Relaxed surfaces of TeZr16Pb15O48 (P1)

Miller indices refer to the conventional cell with roughly a = 11.8 Å, b = 11.9 Å, c = 11.8 Å, alpha = 59.3°, beta = 59.7°, gamma = 59.6°. A slab's termination, or an adsorbate's site, needn't be the most stable one. Unless it was free, the lattice is the bulk crystal's, which may come from another functional.

A (110) slab (96 O, 30 Pb, 2 Te and 32 Zr atoms), relaxed in r2SCAN with the first 73 atoms held:
160
Lattice="11.7835 0 0 -0.0786 11.8426 0 0 0 31.4663" pbc="T T F"
Pb 2.896 5.403 11.795
O 6.051 0.032 11.95
O 2.712 8.848 11.929
O 0.16 0.121 11.976
O 2.673 2.862 11.972
O 8.589 2.891 11.959
O 6.044 5.893 12.005
O 0.154 5.995 11.956
O 8.557 8.91 11.96
O 9.926 4.678 13.834
Zr 8.697 2.882 13.932
O 10.037 10.503 13.858
Zr 2.892 2.774 13.997
O 4.32 4.386 14.025
O 1.647 4.546 14.049
Zr 5.856 5.709 13.992
Zr 11.726 5.659 14.006
O 4.487 7.388 14.033
O 10.44 7.515 13.961
Zr 2.889 8.669 13.959
Zr 8.783 8.701 13.975
O 4.229 10.386 13.995
Zr -0.033 11.606 14.015
Zr 5.845 11.653 13.957
O 4.435 1.454 14.075
O 1.444 10.293 14.134
O 7.324 1.42 14.336
O 10.402 1.59 14.25
O 1.396 7.338 14.269
O 7.35 7.278 14.314
O 7.289 10.265 14.277
O 1.212 1.574 14.444
O 7.275 4.281 14.462
Te 11.458 2.614 15.623
Pb 2.956 5.5 15.843
Pb 8.838 11.408 15.848
Pb 5.775 2.507 15.89
Pb 8.85 5.562 15.881
Pb 5.825 8.4 15.905
Pb -0.021 8.453 15.879
Pb 3.058 11.366 15.888
O 5.625 0.018 16.139
O 3.079 3.091 16.133
O 9.338 3.114 16.119
O 11.511 5.989 16.11
O 3.061 8.987 16.116
O 9.029 9.004 16.12
O 11.417 11.404 16.102
O 5.631 5.998 16.163
O 7.222 1.612 18.053
Zr 2.905 2.83 18.142
O 7.552 4.566 18.14
O 1.23 7.544 18.134
O 7.137 7.56 18.135
Zr 8.816 8.755 18.148
Zr 11.701 11.706 18.065
Zr 8.863 2.791 18.172
O 1.615 4.553 18.166
Zr 0.001 5.764 18.151
Zr 5.891 5.758 18.17
Zr 2.897 8.748 18.158
O 1.533 10.446 18.24
O 7.471 10.473 18.22
Zr 5.863 11.715 18.158
O 1.391 1.484 18.314
O 4.404 1.444 18.445
O 10.217 7.301 18.432
O 4.366 7.364 18.404
O 4.35 10.341 18.417
O 10.253 1.332 18.522
O 4.422 4.39 18.492
O 10.344 4.361 18.503
O 10.306 10.239 18.568
Pb 5.35 3.278 6.694
Pb 3.285 5.338 6.814
Pb 3.064 11.169 7.508
Pb 11.629 2.159 7.634
Pb 8.923 5.129 7.642
Pb 11.718 8.058 7.603
Pb 8.949 10.995 7.591
O 3.318 3.196 7.819
O 5.382 5.321 7.82
O 3.071 9.034 7.806
O 5.196 11.518 7.812
O 9.488 2.973 7.909
O 11.083 5.913 7.927
O 9.53 8.868 7.943
O 11.083 11.817 7.93
O 1.113 1.699 9.616
O 7.661 4.589 9.644
O 1.066 7.598 9.634
O 7.658 10.516 9.58
Zr 5.819 11.63 9.628
Zr 2.977 2.816 9.729
Zr 5.793 5.69 9.719
Zr 2.936 8.642 9.706
O 7.13 1.537 9.803
Zr 8.787 2.688 9.843
O 7.145 7.41 9.849
O 1.712 10.578 9.761
Zr -0.031 5.67 9.871
Zr 8.772 8.615 9.851
Zr -0.051 11.586 9.899
O 1.599 4.49 9.96
O 4.271 1.242 10.104
O 4.313 7.165 10.094
O 10.204 1.285 10.191
O 4.473 10.125 10.225
O 4.475 4.2 10.312
O 10.36 4.247 10.262
O 10.143 7.182 10.288
O 10.363 10.163 10.293
Pb 5.779 2.422 11.622
Pb 0.034 2.568 11.607
Pb 8.804 5.589 11.624
Pb 5.768 8.358 11.639
Pb 3.062 11.341 11.67
Pb 8.815 11.392 11.684
Pb -0.051 8.398 11.789
Pb 5.875 8.61 19.837
Pb 5.814 2.684 19.936
Pb -0.033 8.67 19.902
Pb 2.699 11.732 19.862
Pb 2.929 5.53 20.106
Pb 9.019 5.583 20.09
Pb 9.026 11.674 20.092
O 6.055 0.132 20.343
O 8.501 2.912 20.265
O 2.939 3.059 20.316
O 0.176 6.064 20.277
O 6.005 6.097 20.348
O 8.549 8.794 20.345
O 0.094 11.632 20.318
O 2.757 8.905 20.354
Pb 11.763 2.811 20.722
O 10.312 4.352 22.031
O 10.337 1.472 22.115
Zr 8.756 2.87 22.196
Zr 0.039 5.9 22.211
Zr 8.943 8.78 22.241
Zr -0.018 11.722 22.231
Zr 5.911 0.167 22.287
O 1.405 1.509 22.337
Zr 2.934 2.903 22.257
Zr 5.926 5.714 22.268
Zr 2.68 8.861 22.3
O 1.407 4.364 22.352
O 4.355 4.522 22.361
O 10.224 7.285 22.378
O 10.152 10.356 22.353
O 4.421 1.46 22.451
O 7.407 4.453 22.515
O 1.473 7.338 22.606
O 7.407 1.391 22.672
O 1.45 10.36 22.657
O 4.581 7.608 22.786
O 7.103 10.121 22.831
O 4.536 10.183 22.868
O 7.143 7.549 22.952
Te 5.821 8.877 23.628

A (101) slab (96 O, 30 Pb, 2 Te and 32 Zr atoms), relaxed in r2SCAN with the first 76 atoms held:
160
Lattice="11.7866 0 0 -0.0529 11.8651 0 0 0 31.5468" pbc="T T F"
O 1.41 1.131 13.024
O 4.315 7.098 13.048
O 7.283 1.151 13.109
O 1.384 4.129 13.107
O 1.365 7.092 13.056
O 7.232 7.125 13.088
O 1.277 10.019 13.059
O 7.21 10.025 13.108
O 10.39 1.328 13.342
O 7.269 4.172 13.267
O 10.351 7.269 13.34
O 4.487 1.314 13.413
Zr 2.861 2.543 13.372
Zr 8.749 2.52 13.377
Zr 5.783 5.548 13.422
Zr 11.701 5.51 13.363
Zr 8.696 8.498 13.416
O 4.093 10.234 13.404
O 10.007 10.244 13.382
Zr 5.786 11.428 13.391
Zr 11.65 11.449 13.391
O 4.195 4.271 13.493
O 10.04 4.314 13.463
Zr 2.874 8.475 13.464
O 8.586 2.708 15.415
O 2.594 2.762 15.403
O 0.012 5.749 15.407
O 8.717 8.69 15.439
O 2.328 8.75 15.429
O 0.084 11.681 15.413
O 6.001 11.681 15.405
O 5.843 6.091 15.463
Pb 5.847 2.188 15.617
Pb 2.803 5.138 15.627
Pb 8.85 5.121 15.568
Pb 11.493 8.192 15.587
Pb 2.798 11.177 15.584
Pb 11.725 2.263 15.713
Pb 8.76 11.109 15.722
Te 5.389 8.212 15.825
O 4.422 9.866 16.974
O 4.286 1.048 17.229
O 4.283 4.135 17.208
O 10.188 4.078 17.252
O 10.199 7.073 17.322
O 4.388 7.248 17.281
O 10.26 9.998 17.293
O 10.223 1.092 17.355
O 7.323 4.14 17.45
O 1.482 4.227 17.502
O 7.117 1.224 17.555
O 1.209 1.327 17.552
Zr 2.88 2.495 17.559
Zr 8.731 2.479 17.577
Zr 5.845 5.452 17.563
Zr 11.669 5.481 17.558
O 1.209 7.187 17.618
Zr 8.637 8.388 17.569
Zr 2.665 8.522 17.568
O 7.465 10.209 17.613
O 1.63 10.308 17.588
Zr 5.794 11.389 17.559
Zr 11.663 11.401 17.576
O 7.254 6.99 17.964
O 3.041 2.759 19.568
O 8.854 2.766 19.576
O 5.414 5.633 19.553
O 11.405 5.683 19.588
O 2.979 8.749 19.577
O 9.014 8.693 19.598
O 5.464 11.522 19.551
O 11.563 11.517 19.597
Pb 11.664 2.176 19.792
Pb 2.873 5.151 19.807
Pb 8.728 5.17 19.805
Pb 5.77 8.09 19.78
Te 11.721 2.672 7.927
O 10.411 3.963 8.639
O 1.204 1.378 8.727
O 10.416 1.396 8.684
O 1.194 3.953 8.734
O 4.331 1.153 8.938
O 4.302 4.177 8.879
O 10.156 7.063 8.927
O 10.113 10.143 8.975
O 7.363 4.198 9.072
O 7.331 1.148 9.236
Zr 3.102 2.66 9.24
O 1.375 7.067 9.162
O 4.363 10.004 9.186
O 1.387 10.138 9.16
Zr 8.583 2.671 9.308
Zr 5.781 5.531 9.342
Zr 11.637 5.802 9.277
Zr 8.79 8.533 9.325
Zr 2.822 8.56 9.338
Zr 11.631 11.361 9.253
Zr 5.707 11.559 9.332
O 4.348 7.123 9.371
O 7.185 7.179 9.373
O 7.234 10.069 9.498
Pb 5.796 8.473 10.843
O 3.071 2.7 11.192
O 8.92 2.828 11.23
O 11.452 5.638 11.199
O 9.012 8.685 11.249
O 11.505 11.721 11.17
O 5.698 5.361 11.267
O 2.806 8.749 11.268
O 5.532 11.755 11.27
Pb 8.596 11.162 11.379
Pb 2.816 11.196 11.502
Pb 5.771 2.384 11.616
Pb 3.022 5.637 11.622
Pb 11.738 8.401 11.648
Pb 11.713 2.371 11.656
Pb 8.614 5.493 11.67
Pb 5.79 2.243 19.901
Pb 11.655 8.086 19.883
Pb 2.665 11.148 19.932
Pb 8.746 11.116 19.88
O 7.324 0.986 21.222
O 7.306 6.895 21.193
O 7.11 9.863 21.215
O 1.216 3.919 21.267
O 7.036 3.91 21.282
O 1.21 9.898 21.317
O 1.458 6.909 21.402
O 1.393 0.998 21.465
O 10.337 1.203 21.645
Zr 5.729 11.265 21.633
Zr 8.715 2.394 21.698
Zr 5.758 5.405 21.69
O 10.337 7.153 21.726
Zr 8.706 8.318 21.659
O 4.055 10.192 21.721
Zr 2.727 2.5 21.835
O 3.977 4.405 21.795
Zr 11.702 5.44 21.844
Zr 2.749 8.474 21.809
O 4.635 1.415 21.85
O 9.801 4.311 21.915
O 9.794 10.253 21.932
Zr 11.663 11.377 21.873
O 4.606 7.33 21.95
O 8.005 2.659 23.603
O 6.439 5.665 23.607
O 7.938 8.594 23.573
O 6.407 11.55 23.576
O 2.62 2.866 23.732
O 0.488 5.318 23.69
O 2.352 8.814 23.72
O 0.293 11.005 23.771
Pb 5.792 1.823 23.882
Pb 8.599 4.801 23.923
Pb 5.817 7.819 23.937
Pb 8.536 10.732 23.922
Pb 2.602 5.004 24.051
Pb 0.312 8.904 24.822
Pb 2.397 10.941 24.759

A (011) slab (96 O, 30 Pb, 2 Te and 32 Zr atoms), relaxed in r2SCAN with the first 80 atoms held:
160
Lattice="11.7261 0 0 -0.0258 11.8471 0 0 0 29.9455" pbc="T T F"
O 2.65 3.077 11.741
O 0.13 6.017 11.745
O 8.726 9.068 11.731
O 0.007 0.156 11.771
O 6.048 0.155 11.762
O 8.524 3.077 11.787
O 6.186 5.945 11.766
O 2.783 8.996 11.754
Pb 2.753 6.564 11.896
Pb 2.891 0.594 12.034
Pb 5.776 3.512 11.996
Pb 0.065 3.562 12.034
Pb 8.829 6.59 11.956
Pb 5.728 9.552 11.962
Pb 8.724 0.588 12.103
Pb 11.62 9.422 12.177
O 4.224 4.867 13.369
O 4.404 1.812 13.59
O 10.092 4.807 13.629
O 10.315 7.757 13.601
O 4.299 10.698 13.578
O 10.252 1.812 13.675
O 4.442 7.758 13.661
O 10.178 10.669 13.686
O 1.594 1.59 13.816
Zr 5.796 6.323 13.758
O 1.56 7.525 13.833
O 7.491 7.466 13.812
Zr 11.697 0.388 13.94
O 7.495 1.539 13.92
O 1.233 4.516 13.861
Zr 11.668 6.255 13.941
Zr 2.889 9.24 13.918
Zr 8.719 9.248 13.945
O 1.236 10.472 13.853
O 7.116 10.482 13.866
Zr 5.832 0.356 13.955
Zr 8.776 3.308 13.967
Zr 2.963 3.352 13.96
O 6.918 4.349 14.065
Te 5.759 3.899 15.922
O 5.816 5.91 15.881
O 3.02 9.043 15.937
O 8.917 9.013 15.95
O 5.641 0.161 15.955
O 11.59 0.194 15.977
O 2.699 3.042 15.955
O 9.058 3.114 15.985
O 11.528 6.046 15.958
Pb 2.851 0.645 16.227
Pb 0.049 3.568 16.226
Pb 2.801 6.603 16.245
Pb 0.003 9.545 16.23
Pb 8.808 0.683 16.282
Pb 8.697 6.557 16.258
Pb 5.81 9.506 16.265
O 4.672 4.494 17.737
O 7.134 7.82 17.734
O 1.354 7.755 17.769
O 1.475 10.684 17.782
O 7.31 10.701 17.789
O 1.547 4.849 17.855
O 4.192 1.607 18.01
O 7.381 1.731 17.954
O 1.432 1.812 17.969
O 4.16 7.49 17.995
Zr 5.838 0.414 18.084
Zr 11.714 0.398 18.131
O 10.116 1.607 18.122
Zr 2.923 3.362 18.086
Zr 8.702 3.425 18.099
O 10.483 4.512 18.142
O 7.598 5.099 18.096
Zr 11.661 6.303 18.122
O 9.989 7.495 18.086
Zr 2.894 9.267 18.149
Zr 8.735 9.279 18.109
O 4.532 10.467 18.068
O 10.396 10.477 18.093
Zr 5.845 6.297 18.178
O 5.316 0.041 7.717
Pb 3.12 0.716 7.728
O 3.447 2.99 7.727
O 9.224 3.07 7.718
Pb 5.634 3.624 7.691
Pb 11.441 3.578 7.703
O 11.139 5.818 7.716
O 5.334 5.917 7.726
Pb 3.098 6.613 7.75
O 3.388 8.926 7.736
O 9.461 9.253 7.688
Pb 5.549 9.602 7.717
O 11.152 11.609 7.71
Pb 8.708 0.772 7.821
Pb 8.921 6.375 7.803
Te 11.265 9.75 8.043
O 7.119 1.93 9.372
O 7.647 5.005 9.386
O 7.068 7.893 9.442
O 1.544 10.818 9.425
O 1.216 1.968 9.458
O 1.709 4.954 9.46
O 1.233 7.836 9.488
O 7.513 10.853 9.466
Zr 5.82 0.37 9.702
O 9.888 1.319 9.74
Zr 2.899 3.336 9.697
Zr 8.775 3.34 9.727
Zr -0.002 6.23 9.657
Zr 5.825 6.241 9.67
O 9.869 7.299 9.712
Zr 8.596 9.189 9.717
Zr 2.817 9.253 9.682
Zr 0.019 0.435 9.79
O 4.054 7.27 9.85
O 10.657 10.133 9.821
O 4.014 1.359 9.873
O 4.778 4.297 9.871
O 10.611 4.267 9.871
O 4.686 10.261 9.862
Pb 11.533 3.329 19.923
Pb 8.756 6.401 20.064
Pb 5.571 9.544 20.143
O 6.015 0.181 20.16
O 0.127 0.421 20.235
O 2.757 3.299 20.172
O 8.993 3.403 20.219
O 11.599 6.004 20.209
O 6.046 6.354 20.222
O 8.569 8.943 20.189
O 2.951 9.063 20.201
Pb 2.895 0.503 20.45
Pb 8.517 0.407 20.674
Pb 2.887 6.617 20.764
Pb 0.114 9.251 20.85
Pb 5.841 3.194 20.85
O 4.384 1.741 22.044
O 7.283 1.795 22.115
Zr 2.794 3.379 22.126
Zr 8.707 9.136 22.144
Zr 11.696 0.414 22.162
Zr 8.858 3.366 22.195
O 4.454 4.685 22.226
Zr 11.632 6.179 22.187
Zr 5.94 6.304 22.188
O 1.421 7.736 22.153
O 10.295 7.763 22.199
O 10.307 10.608 22.2
O 1.516 10.677 22.191
O 7.347 10.731 22.242
Zr 5.645 0.062 22.263
O 10.165 1.734 22.323
O 7.252 4.668 22.281
O 4.334 7.691 22.281
Zr 3.215 9.51 22.303
O 1.542 1.748 22.361
O 1.501 4.866 22.412
O 10.246 4.755 22.586
O 7.356 7.678 22.59
O 4.404 10.731 23.335
